Relaxed structures: Fm-3m CaS(100) on P-3m1 Pr2O2S(0001)

5 cells of CaS(100) on 6 of Pr2O2S(0001), with [011] along [11-20]; the film is strained by +3.3% and −0.6% in the plane and −0.3% along its normal. The learned potential PET-MAD placed the film on the substrate, for up to three pairs of terminations. DFT then relaxed up to 6 Å on each side of the interface, with the rest of the substrate held and the rest of the film rigid, and the same atoms of each slab alone.

The interface (35 Ca, 36 O, 36 Pr and 53 S atoms), relaxed in r2SCAN+rVV10:
160
Lattice="3.9969 0 0 0 20.7685 0 0 0 51.84" pbc="T T F"
O 3.992 2.304 6.668
O 1.994 5.766 6.668
O 3.992 9.227 6.668
O 1.994 12.689 6.668
O 3.992 16.15 6.668
O 1.994 19.611 6.668
Pr 1.993 1.151 7.253
Pr 3.991 4.613 7.253
Pr 1.993 8.074 7.253
Pr 3.991 11.536 7.253
Pr 1.993 14.997 7.253
Pr 3.991 18.458 7.253
S 3.992 0.001 9.236
S 1.994 3.462 9.236
S 3.992 6.924 9.236
S 1.994 10.385 9.236
S 3.992 13.847 9.236
S 1.994 17.308 9.236
Pr 3.991 2.305 11.204
Pr 1.992 5.766 11.204
Pr 3.991 9.228 11.204
Pr 1.992 12.689 11.204
Pr 3.991 16.151 11.204
Pr 1.992 19.612 11.204
O 1.998 1.154 11.856
O 0 4.615 11.856
O 1.998 8.077 11.856
O 0 11.538 11.856
O 1.998 14.999 11.856
O 0 18.461 11.856
O 0 2.308 13.63
O 1.998 5.769 13.63
O 0 9.23 13.63
O 1.998 12.692 13.63
O 0 16.153 13.63
O 1.998 19.615 13.63
Pr 1.998 1.154 14.253
Pr 0 4.615 14.253
Pr 1.998 8.077 14.253
Pr 0 11.538 14.253
Pr 1.998 14.999 14.253
Pr 0 18.461 14.253
S 0 0 16.175
S 1.998 3.461 16.175
S 0 6.923 16.175
S 1.998 10.384 16.175
S 0 13.846 16.175
S 1.998 17.307 16.175
Pr 0 2.308 18.098
Pr 1.998 5.769 18.098
Pr 0 9.23 18.098
Pr 1.998 12.692 18.098
Pr 0 16.153 18.098
Pr 1.998 19.615 18.098
O 1.998 1.154 18.721
O 0 4.615 18.721
O 1.998 8.077 18.721
O 0 11.538 18.721
O 1.998 14.999 18.721
O 0 18.461 18.721
O 0 2.308 20.494
O 1.998 5.769 20.494
O 0 9.23 20.494
O 1.998 12.692 20.494
O 0 16.153 20.494
O 1.998 19.615 20.494
Pr 1.999 8.073 21.146
Pr 0.003 11.536 21.099
Pr 1.993 15.009 21.075
Pr 0 18.481 21.1
Pr 2.001 1.142 21.154
Pr 0.003 4.601 21.156
S 3.954 13.8 22.886
S 1.993 17.339 22.902
S 2.039 10.415 23.097
S 0.022 20.743 23.091
S 2.006 3.446 23.162
S 3.994 6.961 23.166
Pr 0.046 16.093 24.669
Pr 1.844 12.849 24.849
Pr 1.858 19.408 25.05
Pr 0.165 2.215 25.136
Pr 1.868 5.867 25.144
Pr 0.213 9.476 25.151
O 2.082 15.079 25.215
O 3.768 18.191 25.529
O 3.786 11.871 25.666
O 2.373 0.828 25.776
O 3.678 4.505 25.772
O 2.326 8.234 25.758
S 1.035 10.322 28.041
Ca 3.268 12.47 28.037
S 1.039 14.64 28.032
Ca 2.957 0.288 28.072
S 0.961 2.294 28.087
Ca 3.131 4.301 28.094
S 1.07 6.285 28.063
Ca 2.896 8.299 28.116
Ca 3.103 16.845 28.084
S 1.192 18.939 28.085
Ca 1.076 14.642 30.843
S 3.061 0.167 30.905
Ca 1.044 2.221 30.917
S 3.048 4.283 30.918
Ca 1.054 6.325 30.922
S 3.052 8.386 30.913
Ca 1.062 10.461 30.889
S 3.07 12.533 30.863
S 3.082 16.755 30.868
Ca 1.084 18.859 30.886
Ca 3.062 0.114 33.718
S 1.064 2.191 33.718
Ca 3.062 4.268 33.718
S 1.064 6.344 33.718
Ca 3.062 8.421 33.718
S 1.064 10.498 33.718
Ca 3.062 12.575 33.718
S 1.064 14.652 33.718
Ca 3.062 16.729 33.718
S 1.064 18.805 33.718
S 3.062 0.114 36.551
Ca 1.064 2.191 36.551
S 3.062 4.268 36.551
Ca 1.064 6.344 36.551
S 3.062 8.421 36.551
Ca 1.064 10.498 36.551
S 3.062 12.575 36.551
Ca 1.064 14.652 36.551
S 3.062 16.729 36.551
Ca 1.064 18.805 36.551
Ca 3.062 0.114 39.385
S 1.064 2.191 39.385
Ca 3.062 4.268 39.385
S 1.064 6.344 39.385
Ca 3.062 8.421 39.385
S 1.064 10.498 39.385
Ca 3.062 12.575 39.385
S 1.064 14.652 39.385
Ca 3.062 16.729 39.385
S 1.064 18.805 39.385
S 3.063 0.113 42.194
Ca 1.067 2.19 42.229
S 3.063 4.267 42.194
Ca 1.067 6.344 42.229
S 3.063 8.421 42.194
Ca 1.067 10.498 42.229
S 3.063 12.574 42.194
Ca 1.067 14.652 42.229
S 3.063 16.728 42.194
Ca 1.067 18.805 42.229
Ca 3.066 0.111 44.97
Ca 3.066 4.265 44.97
Ca 3.066 8.418 44.97
Ca 3.066 12.572 44.97
Ca 3.066 16.726 44.97
S 1.067 2.189 45.053
S 1.067 6.343 45.053
S 1.067 10.496 45.053
S 1.067 14.65 45.053
S 1.067 18.804 45.053

The strained slab of Fm-3m CaS(100) alone (35 Ca and 35 S atoms), relaxed in r2SCAN+rVV10:
70
Lattice="3.9969 0 0 0 20.7685 0 0 0 30.24" pbc="T T F"
S 1.066 2.161 6.619
S 1.067 6.316 6.618
S 1.066 10.469 6.618
S 1.066 14.623 6.618
S 1.065 18.776 6.618
Ca 3.065 0.083 6.703
Ca 3.066 4.236 6.702
Ca 3.069 8.39 6.702
Ca 3.066 12.544 6.703
Ca 3.066 16.697 6.703
Ca 1.065 2.161 9.443
Ca 1.067 6.315 9.442
Ca 1.065 10.469 9.443
Ca 1.066 14.622 9.443
Ca 1.066 18.776 9.443
S 3.063 0.085 9.475
S 3.065 4.239 9.475
S 3.065 8.394 9.475
S 3.064 12.546 9.475
S 3.064 16.7 9.476
Ca 3.064 0.086 12.287
S 1.066 2.163 12.287
Ca 3.064 4.24 12.287
S 1.066 6.317 12.287
Ca 3.064 8.394 12.287
S 1.066 10.471 12.287
Ca 3.064 12.548 12.287
S 1.066 14.624 12.287
Ca 3.064 16.701 12.287
S 1.066 18.778 12.287
S 3.064 0.086 15.12
Ca 1.066 2.163 15.12
S 3.064 4.24 15.12
Ca 1.066 6.317 15.12
S 3.064 8.394 15.12
Ca 1.066 10.471 15.12
S 3.064 12.548 15.12
Ca 1.066 14.624 15.12
S 3.064 16.701 15.12
Ca 1.066 18.778 15.12
Ca 3.064 0.086 17.954
S 1.066 2.163 17.954
Ca 3.064 4.24 17.954
S 1.066 6.317 17.954
Ca 3.064 8.394 17.954
S 1.066 10.471 17.954
Ca 3.064 12.548 17.954
S 1.066 14.624 17.954
Ca 3.064 16.701 17.954
S 1.066 18.778 17.954
S 3.064 0.086 20.763
Ca 1.069 2.163 20.798
S 3.064 4.239 20.763
Ca 1.069 6.317 20.798
S 3.064 8.393 20.763
Ca 1.069 10.47 20.798
S 3.064 12.547 20.763
Ca 1.069 14.624 20.798
S 3.064 16.701 20.763
Ca 1.069 18.778 20.798
Ca 3.068 0.084 23.539
Ca 3.068 4.237 23.539
Ca 3.068 8.391 23.539
Ca 3.068 12.545 23.539
Ca 3.068 16.698 23.539
S 1.069 2.162 23.622
S 1.069 6.315 23.622
S 1.069 10.469 23.622
S 1.069 14.623 23.622
S 1.069 18.776 23.622
